Relaxed surfaces of Ti3Cu2Li (P4/nmm)

Miller indices refer to the conventional cell with roughly a = 2.9 Å, c = 21.6 Å. A slab's termination, or an adsorbate's site, needn't be the most stable one. Unless it was free, the lattice is the bulk crystal's, which may come from another functional.

A (001) slab (4 Cu, 2 Li and 6 Ti atoms), relaxed in r2SCAN+rVV10:
12
Lattice="2.899 0 0 0 2.899 0 0 0 34.0011" pbc="T T F"
Li 2.174 2.174 7.388
Cu 0.725 0.725 9.034
Ti 2.174 2.174 10.679
Ti 0.725 0.725 12.586
Cu 2.174 2.174 14.315
Ti 0.725 0.725 16.048
Ti 2.174 2.174 17.954
Cu 0.725 0.725 19.686
Ti 2.174 2.174 21.415
Ti 0.725 0.725 23.322
Cu 2.174 2.174 24.967
Li 0.725 0.725 26.613

A (110) slab (20 Cu, 10 Li and 30 Ti atoms), relaxed in r2SCAN+rVV10:
60
Lattice="4.0998 0 0 0 21.6382 0 0 0 22.8997" pbc="T T F"
Li 2.05 9.491 7.116
Li 0 12.147 7.116
Ti 0 0.993 7.32
Ti 2.05 20.646 7.32
Ti 0 4.266 7.377
Ti 2.05 17.372 7.377
Cu 2.05 2.634 7.455
Ti 2.05 6.282 7.486
Ti 0 15.356 7.486
Cu 0 19.004 7.455
Cu 0 7.855 7.632
Cu 2.05 13.783 7.632
Ti 2.05 0.919 9.338
Cu 0 2.603 9.331
Cu 2.05 19.035 9.331
Ti 0 20.719 9.338
Ti 2.05 4.307 9.39
Ti 0 6.161 9.422
Cu 2.05 7.94 9.391
Li 0 9.65 9.372
Li 2.05 11.988 9.372
Cu 0 13.698 9.391
Ti 2.05 15.478 9.422
Ti 0 17.332 9.39
Ti 0 0.926 11.45
Cu 2.05 2.566 11.45
Ti 0 4.286 11.45
Ti 2.05 6.213 11.45
Cu 0 7.9 11.45
Li 2.05 9.607 11.45
Li 0 12.031 11.45
Cu 2.05 13.739 11.45
Ti 0 15.425 11.45
Ti 2.05 17.353 11.45
Cu 0 19.072 11.45
Ti 2.05 20.712 11.45
Ti 2.05 4.307 13.509
Ti 0 6.161 13.478
Cu 2.05 7.94 13.509
Li 0 9.65 13.527
Li 2.05 11.988 13.527
Cu 0 13.698 13.509
Ti 2.05 15.478 13.478
Ti 0 17.332 13.509
Ti 2.05 0.919 13.562
Cu 0 2.603 13.569
Cu 2.05 19.035 13.569
Ti 0 20.719 13.562
Cu 0 7.855 15.268
Cu 2.05 13.783 15.268
Cu 2.05 2.634 15.445
Ti 2.05 6.282 15.414
Ti 0 15.356 15.414
Cu 0 19.004 15.445
Ti 0 4.266 15.523
Ti 2.05 17.372 15.523
Ti 0 0.993 15.579
Ti 2.05 20.646 15.579
Li 2.05 9.491 15.784
Li 0 12.147 15.784

A (113) slab (24 Cu, 12 Li and 36 Ti atoms), relaxed in r2SCAN+rVV10:
72
Lattice="4.0998 0 0 2.0499 22.4952 0 0 0 29.8357" pbc="T T F"
Li 4.1 11.865 6.939
Cu 2.05 13.101 7.992
Ti 4.1 14.574 8.347
Ti 2.05 16.472 8.842
Li 2.05 10.897 9.227
Cu 4.1 17.968 9.372
Cu 4.1 12.46 9.694
Ti 2.05 19.584 9.722
Ti 2.05 14.086 10.259
Ti 4.1 21.506 10.265
Cu 4.1 0.566 10.817
Ti 4.1 15.837 10.785
Ti 2.05 2.134 11.169
Cu 2.05 17.44 11.209
Li 4.1 10.298 11.292
Cu 2.05 11.87 11.73
Ti 4.1 19.108 11.657
Ti 4.1 4.047 11.773
Ti 4.1 13.397 12.215
Ti 2.05 20.888 12.163
Cu 2.05 5.543 12.371
Li 4.1 7.275 12.351
Cu 2.05 0.041 12.646
Ti 2.05 15.224 12.777
Ti 4.1 1.662 13.137
Cu 4.1 16.904 13.228
Li 2.05 9.64 13.254
Ti 2.05 3.438 13.632
Ti 2.05 18.522 13.664
Cu 4.1 11.247 13.772
Cu 4.1 5.137 14.06
Ti 2.05 12.818 14.202
Ti 4.1 20.317 14.175
Li 2.05 6.766 14.58
Cu 2.05 21.926 14.64
Ti 4.1 14.665 14.702
Ti 2.05 1.105 15.134
Cu 2.05 16.339 15.196
Li 4.1 9.004 15.255
Ti 4.1 2.952 15.634
Ti 4.1 17.949 15.661
Cu 2.05 10.633 15.776
Cu 2.05 4.524 16.063
Ti 4.1 12.333 16.203
Ti 2.05 19.743 16.171
Li 4.1 6.13 16.581
Cu 4.1 21.362 16.608
Ti 2.05 14.108 16.699
Ti 4.1 0.547 17.059
Cu 4.1 15.729 17.19
Li 2.05 8.495 17.484
Cu 4.1 10.227 17.465
Ti 2.05 2.374 17.621
Ti 2.05 17.377 17.673
Cu 4.1 3.9 18.106
Ti 2.05 11.723 18.063
Ti 4.1 19.158 18.179
Li 2.05 5.472 18.543
Cu 2.05 20.826 18.627
Ti 4.1 13.636 18.667
Cu 2.05 15.205 19.018
Ti 4.1 22.429 19.051
Ti 4.1 1.684 19.577
Ti 4.1 16.759 19.571
Cu 2.05 3.31 20.141
Ti 2.05 18.681 20.114
Cu 4.1 20.298 20.463
Li 4.1 4.874 20.608
Ti 2.05 21.793 20.994
Ti 2.05 1.197 21.489
Cu 4.1 2.67 21.844
Li 2.05 3.906 22.897

A (113) slab (36 Cu, 18 Li and 54 Ti atoms), relaxed in r2SCAN+rVV10:
108
Lattice="4.0998 0 0 2.0499 22.4952 0 0 0 35.7511" pbc="T T F"
Li 4.1 11.992 6.839
Cu 2.05 13.206 7.927
Ti 4.1 14.664 8.319
Ti 2.05 16.567 8.832
Li 2.05 10.976 9.092
Cu 4.1 18.055 9.406
Cu 4.1 12.523 9.614
Ti 2.05 19.628 9.809
Ti 2.05 14.167 10.215
Ti 4.1 21.523 10.353
Ti 4.1 15.899 10.772
Cu 4.1 0.567 10.861
Ti 2.05 2.134 11.188
Li 4.1 10.314 11.151
Cu 2.05 17.449 11.238
Cu 2.05 11.901 11.611
Ti 4.1 19.12 11.738
Ti 4.1 4.038 11.78
Ti 4.1 13.43 12.141
Cu 2.05 5.533 12.338
Li 4.1 7.264 12.262
Ti 2.05 20.914 12.26
Cu 2.05 0.082 12.726
Ti 2.05 15.225 12.767
Li 2.05 9.635 13.119
Ti 4.1 1.678 13.174
Cu 4.1 16.855 13.251
Ti 2.05 3.45 13.648
Cu 4.1 11.232 13.628
Ti 2.05 18.52 13.705
Cu 4.1 5.163 14.04
Ti 2.05 12.768 14.111
Ti 4.1 20.35 14.241
Li 2.05 6.793 14.504
Ti 4.1 14.585 14.69
Cu 2.05 22 14.739
Ti 2.05 1.149 15.198
Li 4.1 9.013 15.154
Cu 2.05 16.267 15.198
Cu 2.05 10.607 15.638
Ti 4.1 2.997 15.652
Ti 4.1 17.943 15.659
Cu 2.05 4.601 16.049
Ti 4.1 12.163 16.103
Ti 2.05 19.781 16.193
Li 4.1 6.203 16.52
Ti 2.05 14.002 16.633
Cu 4.1 21.447 16.696
Cu 4.1 15.693 17.122
Ti 4.1 0.639 17.163
Li 2.05 8.444 17.211
Ti 2.05 17.372 17.609
Ti 2.05 2.486 17.65
Cu 4.1 10.035 17.665
Cu 4.1 4.054 18.086
Ti 2.05 11.603 18.101
Ti 4.1 19.213 18.142
Li 2.05 5.645 18.54
Ti 4.1 13.45 18.588
Cu 2.05 20.892 18.629
Ti 2.05 0.087 19.118
Cu 2.05 15.137 19.055
Li 4.1 7.886 19.231
Ti 4.1 1.926 19.648
Ti 4.1 16.804 19.558
Cu 2.05 9.488 19.702
Cu 2.05 3.482 20.113
Ti 4.1 11.092 20.099
Ti 2.05 18.641 20.092
Li 4.1 5.076 20.597
Ti 2.05 12.94 20.553
Cu 4.1 20.317 20.553
Cu 4.1 14.584 21.012
Ti 2.05 21.999 21.062
Li 2.05 7.296 21.247
Ti 2.05 16.234 21.51
Ti 2.05 1.321 21.641
Cu 4.1 8.926 21.712
Ti 4.1 18.064 22.046
Cu 4.1 2.857 22.123
Ti 2.05 10.639 22.103
Cu 2.05 19.729 22.5
Li 2.05 4.454 22.632
Ti 4.1 12.412 22.577
Cu 2.05 14.007 23.025
Ti 4.1 21.36 22.984
Cu 2.05 8.556 23.413
Li 4.1 6.825 23.489
Ti 4.1 15.671 23.491
Ti 4.1 0.659 23.61
Ti 4.1 10.051 23.971
Ti 2.05 17.464 24.013
Cu 2.05 2.188 24.14
Cu 4.1 19.135 24.513
Li 4.1 3.775 24.601
Ti 2.05 11.955 24.563
Cu 4.1 13.522 24.89
Ti 2.05 20.685 24.979
Ti 2.05 15.061 25.398
Ti 4.1 22.417 25.536
Ti 4.1 16.956 25.943
Cu 4.1 1.566 26.137
Cu 2.05 18.529 26.345
Li 2.05 3.113 26.659
Ti 4.1 20.017 26.92
Ti 2.05 21.921 27.432
Cu 2.05 0.883 27.824
Li 4.1 2.097 28.912

A (111) slab (24 Cu, 12 Li and 36 Ti atoms), relaxed in r2SCAN+rVV10:
72
Lattice="4.0998 0 0 2.0499 21.7351 0 0 0 26.7242" pbc="T T F"
Li 4.1 12.119 7.004
Cu 2.05 13.642 7.751
Ti 4.1 15.205 7.783
Ti 2.05 17.214 7.878
Cu 4.1 18.804 8.121
Ti 2.05 20.464 8.163
Ti 2.05 0.728 8.36
Cu 4.1 2.367 8.642
Ti 2.05 3.972 8.709
Ti 4.1 5.962 8.97
Li 4.1 9.249 8.99
Cu 2.05 7.541 9.282
Li 2.05 11.67 9.305
Cu 4.1 13.336 9.472
Ti 2.05 15.128 9.716
Ti 4.1 16.959 9.89
Cu 2.05 18.634 10.004
Ti 4.1 20.348 10.152
Ti 4.1 0.456 10.332
Cu 2.05 2.169 10.52
Ti 4.1 3.854 10.73
Ti 2.05 5.688 10.904
Cu 4.1 7.433 11.023
Li 2.05 9.131 11.211
Li 4.1 11.474 11.401
Cu 2.05 13.167 11.534
Ti 4.1 14.817 11.724
Ti 2.05 16.734 11.953
Cu 4.1 18.476 12.096
Ti 2.05 20.136 12.237
Ti 2.05 0.256 12.416
Cu 4.1 1.916 12.589
Ti 2.05 3.661 12.789
Ti 4.1 5.572 12.958
Cu 2.05 7.207 13.092
Li 4.1 8.887 13.268
Li 2.05 11.301 13.456
Cu 4.1 12.981 13.632
Ti 2.05 14.616 13.766
Ti 4.1 16.528 13.935
Cu 2.05 18.273 14.135
Ti 4.1 19.933 14.308
Ti 4.1 0.053 14.487
Cu 2.05 1.713 14.628
Ti 4.1 3.454 14.772
Ti 2.05 5.371 15
Cu 4.1 7.022 15.19
Li 2.05 8.714 15.323
Li 4.1 11.057 15.513
Cu 2.05 12.756 15.701
Ti 4.1 14.5 15.82
Ti 2.05 16.334 15.995
Cu 4.1 18.02 16.204
Ti 2.05 19.733 16.392
Ti 4.1 21.575 16.572
Cu 4.1 1.555 16.721
Ti 2.05 3.229 16.834
Ti 4.1 5.061 17.008
Cu 2.05 6.852 17.252
Li 4.1 8.519 17.419
Cu 4.1 12.648 17.442
Li 2.05 10.939 17.734
Ti 2.05 14.227 17.754
Ti 4.1 16.216 18.015
Cu 2.05 17.822 18.082
Ti 4.1 19.46 18.365
Cu 2.05 1.384 18.603
Ti 2.05 21.459 18.561
Ti 4.1 2.974 18.846
Ti 2.05 4.983 18.942
Cu 4.1 6.547 18.973
Li 2.05 8.069 19.72

A (217) slab (36 Cu, 18 Li and 54 Ti atoms), relaxed in r2SCAN+rVV10 with the first 42 atoms held:
108
Lattice="6.4824 0 0 1.2965 23.4643 0 0 0 25.1541" pbc="T T F"
Ti 5.51 20.274 10.536
Li 1.621 16.696 10.631
Cu 3.565 18.495 10.579
Li 6.158 14.29 10.937
Ti 2.269 10.712 11.031
Cu 4.214 12.491 10.988
Cu 4.862 6.864 11.24
Ti 6.807 8.707 11.17
Ti 2.917 5.016 11.312
Cu 5.51 1.159 11.523
Ti 0.972 3.007 11.451
Ti 4.862 22.781 11.593
Ti 2.917 20.775 11.731
Li 5.51 17.197 11.826
Cu 7.455 18.996 11.775
Li 3.565 14.791 12.132
Ti 6.158 11.214 12.227
Cu 1.621 12.993 12.184
Cu 2.269 7.365 12.435
Ti 4.214 9.208 12.365
Ti 0.324 5.517 12.507
Ti 4.862 3.509 12.647
Cu 2.917 1.661 12.719
Ti 2.269 23.282 12.789
Ti 6.807 21.277 12.927
Li 2.917 17.699 13.022
Cu 4.862 19.498 12.97
Li 0.972 15.293 13.328
Ti 3.565 11.715 13.423
Cu 5.51 13.494 13.379
Cu 6.158 7.866 13.631
Ti 1.621 9.71 13.561
Ti 4.214 6.019 13.703
Ti 2.269 4.01 13.842
Cu 0.324 2.162 13.914
Ti 4.862 0.319 13.985
Ti 4.214 21.778 14.123
Li 6.807 18.2 14.217
Cu 2.269 19.999 14.166
Li 4.862 15.794 14.523
Ti 0.972 12.216 14.618
Cu 2.917 13.996 14.575
Li 1.249 12.115 6.967
Ti 3.509 9.048 7.519
Cu 5.441 10.738 7.564
Ti 1.621 7.027 7.677
Ti 4.123 3.569 7.876
Cu 6.051 5.319 7.863
Li 6.87 15.883 7.925
Ti 2.253 1.443 7.985
Ti 6.066 21.426 8.146
Cu 1.54 23.14 8.164
Ti 4.194 19.295 8.269
Li 4.892 13.1 8.428
Cu 2.158 17.648 8.515
Ti 1.009 9.55 8.577
Cu 2.966 11.287 8.623
Cu 3.618 5.918 8.772
Ti 5.536 7.649 8.807
Ti 1.608 4.002 8.87
Cu 4.256 0.273 9.075
Ti 6.178 2.018 9.091
Ti 3.567 21.808 9.162
Li 4.234 16.278 9.333
Cu 6.238 18.113 9.326
Ti 1.628 19.894 9.362
Li 2.245 13.724 9.62
Cu 6.877 11.874 9.652
Ti 4.877 10.159 9.846
Ti 2.922 8.171 10.002
Ti 5.497 4.489 10.142
Cu 0.973 6.372 10.094
Ti 3.546 2.495 10.281
Cu 1.615 0.663 10.371
Ti 7.431 22.299 10.432
Ti 5.534 10.192 14.722
Cu 3.571 8.363 14.783
Ti 1.64 6.531 14.873
Ti 6.171 4.537 15.012
Cu 4.213 2.654 15.06
Ti 2.264 0.855 15.152
Ti 1.605 22.331 15.308
Li 4.237 18.767 15.534
Cu 6.087 20.616 15.502
Ti 4.854 12.596 15.792
Cu 6.726 14.378 15.828
Li 2.248 16.212 15.821
Ti 2.915 10.683 15.993
Ti 5.491 7.008 16.063
Cu 0.93 8.753 16.079
Ti 6.133 1.377 16.347
Ti 3.578 5.024 16.284
Cu 1.568 3.108 16.382
Cu 3.517 21.204 16.532
Cu 4.325 14.842 16.639
Ti 5.473 22.941 16.577
Li 1.591 19.391 16.726
Ti 2.288 13.196 16.885
Cu 4.942 9.351 16.99
Ti 6.899 11.064 17.008
Ti 2.933 7.583 17.169
Li 6.095 16.607 17.229
Cu 5.617 3.707 17.291
Ti 1.063 5.457 17.278
Ti 3.565 1.999 17.477
Cu 7.523 21.752 17.59
Ti 2.973 23.442 17.636
Li 5.234 20.375 18.187

A (112) slab (24 Cu, 12 Li and 36 Ti atoms), relaxed in r2SCAN+rVV10:
72
Lattice="4.0998 0 0 0 22.0232 0 0 0 28.3635" pbc="T T F"
Li 0 12.088 6.927
Cu 2.05 13.464 7.842
Ti 0 14.963 8.066
Ti 2.05 16.914 8.371
Cu 0 18.457 8.756
Ti 2.05 20.107 8.955
Li 2.05 11.361 9.237
Ti 0 0.055 9.334
Cu 0 12.972 9.587
Cu 2.05 1.659 9.766
Ti 0 3.246 9.985
Ti 2.05 14.664 10.006
Ti 2.05 5.195 10.421
Ti 0 16.467 10.361
Cu 2.05 18.112 10.628
Li 2.05 8.458 10.726
Cu 0 6.728 10.873
Ti 0 19.806 10.925
Li 0 10.899 11.323
Ti 2.05 21.622 11.274
Cu 0 1.28 11.621
Cu 2.05 12.547 11.634
Ti 2.05 2.943 11.987
Ti 0 14.162 11.989
Ti 0 4.753 12.331
Ti 2.05 16.042 12.394
Cu 2.05 6.475 12.603
Cu 0 17.763 12.694
Li 0 8.143 12.95
Ti 2.05 19.401 12.984
Ti 0 21.226 13.334
Li 2.05 10.481 13.356
Cu 2.05 0.836 13.658
Cu 0 12.139 13.709
Ti 0 2.556 14.014
Ti 2.05 13.758 13.999
Ti 0 15.651 14.35
Ti 2.05 4.45 14.364
Cu 0 6.068 14.654
Cu 2.05 17.371 14.706
Li 2.05 7.726 15.007
Ti 0 19.004 15.03
Li 0 10.064 15.413
Ti 2.05 20.829 15.38
Cu 0 0.444 15.669
Cu 2.05 11.732 15.76
Ti 2.05 2.165 15.97
Ti 0 13.454 16.033
Ti 0 4.045 16.374
Ti 2.05 15.264 16.376
Cu 2.05 5.66 16.729
Cu 0 16.927 16.742
Li 0 7.308 17.04
Ti 2.05 18.608 17.09
Ti 0 20.424 17.438
Cu 0 11.479 17.49
Li 2.05 9.749 17.637
Cu 2.05 0.095 17.735
Ti 2.05 13.012 17.943
Ti 0 1.741 18.003
Ti 2.05 3.543 18.358
Ti 0 14.961 18.378
Cu 2.05 16.548 18.598
Cu 0 5.235 18.777
Ti 0 18.153 19.03
Li 2.05 6.846 19.127
Ti 2.05 20.124 19.408
Cu 0 21.774 19.607
Ti 2.05 1.294 19.993
Ti 0 3.244 20.298
Cu 2.05 4.743 20.521
Li 0 6.119 21.437

A (102) slab (16 Cu, 8 Li and 24 Ti atoms), relaxed in r2SCAN+rVV10:
48
Lattice="2.899 0 0 0 22.4016 0 0 0 25.8907" pbc="T T F"
Cu 2.174 13.898 7.27
Cu 0.725 18.512 7.345
Li 0.725 11.506 8.178
Ti 0.725 21.421 8.17
Ti 2.174 16.344 8.305
Ti 2.174 4.776 8.378
Ti 0.725 2.526 8.978
Li 2.174 7.856 9.069
Ti 2.174 19.376 9.218
Ti 0.725 14.119 9.309
Cu 2.174 0.491 9.718
Cu 0.725 5.938 10.196
Cu 0.725 17.316 10.261
Cu 2.174 12.151 10.357
Ti 2.174 3.857 10.978
Ti 0.725 20.967 11.012
Li 0.725 10.051 11.059
Ti 2.174 15.427 11.247
Ti 0.725 1.616 11.801
Li 2.174 7.241 11.971
Ti 2.174 18.766 11.963
Ti 0.725 13.25 12.19
Cu 0.725 5.175 12.82
Cu 0.725 16.811 12.929
Cu 2.174 21.989 12.962
Cu 2.174 11.224 13.07
Ti 2.174 3.149 13.7
Li 0.725 9.158 13.92
Ti 0.725 20.034 13.928
Ti 2.174 14.783 14.089
Ti 0.725 0.972 14.643
Li 2.174 6.348 14.832
Ti 0.725 12.542 14.913
Ti 2.174 17.833 14.879
Cu 0.725 4.248 15.533
Cu 2.174 21.485 15.629
Cu 2.174 10.461 15.694
Cu 0.725 15.908 16.172
Ti 2.174 2.28 16.581
Ti 0.725 19.424 16.673
Li 0.725 8.543 16.821
Ti 2.174 13.873 16.913
Ti 0.725 11.623 17.513
Ti 0.725 0.055 17.586
Li 2.174 4.893 17.712
Ti 2.174 17.379 17.721
Cu 2.174 20.288 18.546
Cu 0.725 2.501 18.62

A (104) slab (20 Cu, 10 Li and 30 Ti atoms), relaxed in r2SCAN+rVV10 with the first 22 atoms held:
60
Lattice="2.899 0 0 0 24.5496 0 0 0 27.3995" pbc="T T F"
Ti 0.725 18.2 11.624
Li 0.725 6.116 11.725
Li 2.174 3.371 11.899
Ti 2.174 15.836 12.001
Cu 0.725 1.207 12.384
Cu 0.725 13.625 12.46
Ti 2.174 11.418 12.922
Ti 2.174 23.611 12.879
Ti 0.725 9.056 13.301
Ti 0.725 21.249 13.257
Cu 2.174 19.042 13.719
Cu 2.174 6.911 13.796
Ti 0.725 16.831 14.179
Li 0.725 4.746 14.281
Li 2.174 2.002 14.454
Ti 2.174 14.467 14.556
Cu 0.725 24.387 14.939
Cu 0.725 12.255 15.016
Ti 2.174 22.241 15.434
Ti 2.174 10.048 15.478
Ti 0.725 19.88 15.813
Ti 0.725 7.687 15.856
Cu 0.725 16.973 7.431
Ti 2.174 1.664 7.919
Ti 2.174 14.607 7.897
Ti 0.725 23.913 8.136
Ti 0.725 12.267 8.15
Cu 2.174 10.114 8.649
Cu 2.174 21.752 8.747
Ti 0.725 19.51 8.956
Li 0.725 7.856 9.067
Li 2.174 4.583 9.212
Ti 2.174 17.183 9.479
Cu 0.725 2.484 9.911
Cu 0.725 14.896 10.024
Ti 2.174 0.311 10.327
Ti 2.174 12.805 10.399
Ti 0.725 10.447 10.702
Ti 0.725 22.544 10.735
Cu 2.174 20.325 11.069
Cu 2.174 8.297 11.268
Cu 2.174 17.707 16.32
Cu 2.174 5.576 16.377
Li 0.725 3.327 16.728
Ti 0.725 15.476 16.715
Ti 2.174 13.142 17.115
Li 2.174 0.6 17.168
Cu 0.725 22.973 17.437
Cu 0.725 10.912 17.509
Ti 2.174 8.721 18.019
Ti 2.174 20.807 17.978
Ti 0.725 6.378 18.427
Ti 0.725 18.421 18.424
Cu 2.174 4.216 18.576
Cu 2.174 16.184 18.709
Ti 0.725 14.004 19.309
Li 0.725 2.238 19.48
Ti 2.174 11.68 19.524
Li 2.174 23.092 19.688
Cu 0.725 20.562 20.019

A (203) slab (32 Cu, 16 Li and 48 Ti atoms), relaxed in r2SCAN+rVV10 with the first 42 atoms held:
96
Lattice="2.899 0 0 0 44.1417 0 0 0 27.789" pbc="T T F"
Ti 2.174 4.62 11.586
Ti 2.174 19.28 11.575
Cu 2.174 34.184 11.613
Ti 0.725 13.738 11.94
Cu 0.725 28.316 11.912
Ti 0.725 43.22 11.951
Li 2.174 7.891 12.243
Cu 2.174 22.847 12.292
Ti 2.174 37.674 12.315
Ti 0.725 2.469 12.632
Cu 0.725 17.297 12.655
Li 0.725 32.253 12.704
Cu 2.174 11.828 13.034
Ti 2.174 26.405 13.007
Ti 2.174 41.066 12.996
Cu 0.725 5.959 13.334
Ti 0.725 20.863 13.372
Ti 0.725 35.523 13.361
Cu 2.174 0.49 13.713
Ti 2.174 15.318 13.736
Li 2.174 29.676 13.664
Li 0.725 9.896 14.125
Ti 0.725 24.254 14.053
Cu 0.725 39.082 14.076
Ti 2.174 4.049 14.428
Ti 2.174 18.709 14.417
Cu 2.174 33.613 14.455
Ti 0.725 13.167 14.782
Cu 0.725 27.745 14.755
Ti 0.725 42.648 14.793
Li 2.174 7.319 15.085
Cu 2.174 22.276 15.134
Ti 2.174 37.103 15.157
Ti 0.725 1.898 15.474
Cu 0.725 16.725 15.497
Li 0.725 31.682 15.546
Ti 2.174 25.834 15.849
Ti 2.174 40.494 15.838
Cu 2.174 11.257 15.877
Cu 0.725 5.388 16.176
Ti 0.725 20.292 16.214
Ti 0.725 34.952 16.203
Cu 2.174 14.118 7.07
Cu 2.174 1.988 8.01
Li 0.725 11.75 8.082
Ti 2.174 16.555 8.142
Cu 2.174 35.899 8.477
Ti 2.174 4.966 8.761
Ti 2.174 19.995 8.785
Ti 0.725 14.392 9.113
Ti 0.725 44.009 9.102
Li 2.174 8.25 9.167
Cu 2.174 23.385 9.46
Li 0.725 33.506 9.478
Ti 2.174 38.317 9.591
Cu 0.725 18.019 9.736
Ti 0.725 2.952 9.838
Ti 2.174 41.773 10.093
Cu 2.174 12.444 10.222
Ti 2.174 26.863 10.235
Cu 0.725 6.435 10.382
Ti 0.725 21.468 10.529
Ti 0.725 36.121 10.524
Li 2.174 30.124 10.669
Ti 2.174 15.964 10.901
Cu 2.174 0.983 10.987
Li 0.725 10.469 11.135
Ti 0.725 24.785 11.183
Cu 0.725 39.795 11.184
Ti 2.174 14.787 16.606
Cu 2.174 43.919 16.605
Li 2.174 29.103 16.654
Cu 0.725 38.589 16.802
Ti 0.725 23.608 16.888
Li 0.725 9.448 17.12
Ti 2.174 3.452 17.265
Ti 2.174 18.105 17.26
Cu 2.174 33.138 17.407
Ti 0.725 12.71 17.554
Cu 0.725 27.129 17.567
Ti 0.725 41.941 17.696
Ti 2.174 36.62 17.951
Cu 2.174 21.553 18.053
Ti 0.725 1.256 18.198
Li 2.174 6.066 18.311
Cu 0.725 16.187 18.329
Li 0.725 31.322 18.622
Ti 2.174 25.181 18.676
Ti 2.174 39.705 18.687
Ti 0.725 19.578 19.004
Ti 0.725 34.606 19.028
Cu 0.725 3.673 19.312
Ti 0.725 23.017 19.647
Li 2.174 27.822 19.707
Cu 0.725 37.584 19.779
Cu 0.725 25.454 20.719

A (201) slab (32 Cu, 16 Li and 48 Ti atoms), relaxed in r2SCAN+rVV10 with the first 36 atoms held:
96
Lattice="2.899 0 0 0 43.3735 0 0 0 26.1139" pbc="T T F"
Ti 0.725 22.298 10.951
Cu 2.174 2.34 11.067
Ti 0.725 25.75 11.182
Ti 2.174 5.961 11.31
Cu 0.725 29.302 11.42
Li 2.174 9.29 11.533
Li 0.725 33.309 11.689
Cu 2.174 13.297 11.801
Ti 0.725 36.637 11.912
Ti 2.174 16.849 12.039
Cu 0.725 40.259 12.154
Ti 2.174 20.3 12.27
Ti 0.725 0.515 12.398
Cu 2.174 23.93 12.513
Ti 0.725 3.966 12.629
Ti 2.174 27.551 12.756
Cu 0.725 7.518 12.867
Li 2.174 30.88 12.979
Li 0.725 11.525 13.135
Cu 2.174 34.887 13.247
Ti 0.725 14.853 13.358
Ti 2.174 38.439 13.485
Cu 0.725 18.475 13.601
Ti 2.174 41.89 13.716
Ti 0.725 22.105 13.844
Cu 2.174 2.146 13.96
Ti 0.725 25.556 14.075
Ti 2.174 5.768 14.202
Cu 0.725 29.108 14.313
Li 2.174 9.096 14.425
Li 0.725 33.115 14.581
Cu 2.174 13.103 14.694
Ti 0.725 36.443 14.804
Ti 2.174 16.655 14.931
Cu 0.725 40.065 15.047
Ti 2.174 20.106 15.163
Cu 2.174 36.368 7.047
Li 0.725 12.507 7.078
Ti 0.725 15.751 7.518
Cu 0.725 18.863 7.803
Ti 2.174 38.919 7.785
Cu 0.725 28.547 7.982
Ti 2.174 42.429 7.96
Ti 0.725 22.374 8.114
Cu 2.174 2.555 8.181
Li 0.725 34.149 8.349
Ti 2.174 5.923 8.415
Li 2.174 9.234 8.432
Ti 0.725 25.901 8.362
Cu 2.174 13.929 8.632
Ti 0.725 36.901 9.041
Ti 2.174 17.204 9.203
Cu 0.725 40.592 9.164
Ti 2.174 20.452 9.366
Ti 0.725 0.76 9.483
Cu 2.174 24.069 9.55
Li 2.174 30.695 9.615
Ti 0.725 4.104 9.735
Cu 0.725 7.553 9.848
Ti 2.174 27.727 9.87
Li 0.725 11.953 9.968
Ti 0.725 15.088 10.438
Cu 2.174 35.103 10.394
Ti 2.174 38.71 10.592
Ti 2.174 42.105 10.812
Cu 0.725 18.703 10.851
Ti 0.725 0.3 15.302
Cu 2.174 23.701 15.263
Ti 0.725 3.694 15.522
Cu 0.725 7.301 15.72
Ti 2.174 27.317 15.676
Li 2.174 30.451 16.146
Ti 0.725 14.678 16.244
Cu 2.174 34.851 16.266
Ti 2.174 38.301 16.379
Li 0.725 11.71 16.499
Cu 0.725 18.336 16.564
Ti 2.174 41.645 16.631
Ti 0.725 21.952 16.747
Cu 2.174 1.812 16.95
Ti 0.725 25.201 16.911
Ti 2.174 5.503 17.073
Cu 0.725 28.476 17.482
Li 0.725 33.171 17.682
Ti 0.725 36.482 17.699
Li 2.174 8.255 17.765
Ti 2.174 16.503 17.751
Cu 0.725 39.85 17.933
Ti 2.174 20.03 18
Cu 2.174 13.857 18.132
Ti 0.725 43.349 18.154
Ti 0.725 3.485 18.329
Cu 2.174 23.542 18.311
Ti 2.174 26.654 18.595
Li 2.174 29.897 19.036
Cu 0.725 6.037 19.067
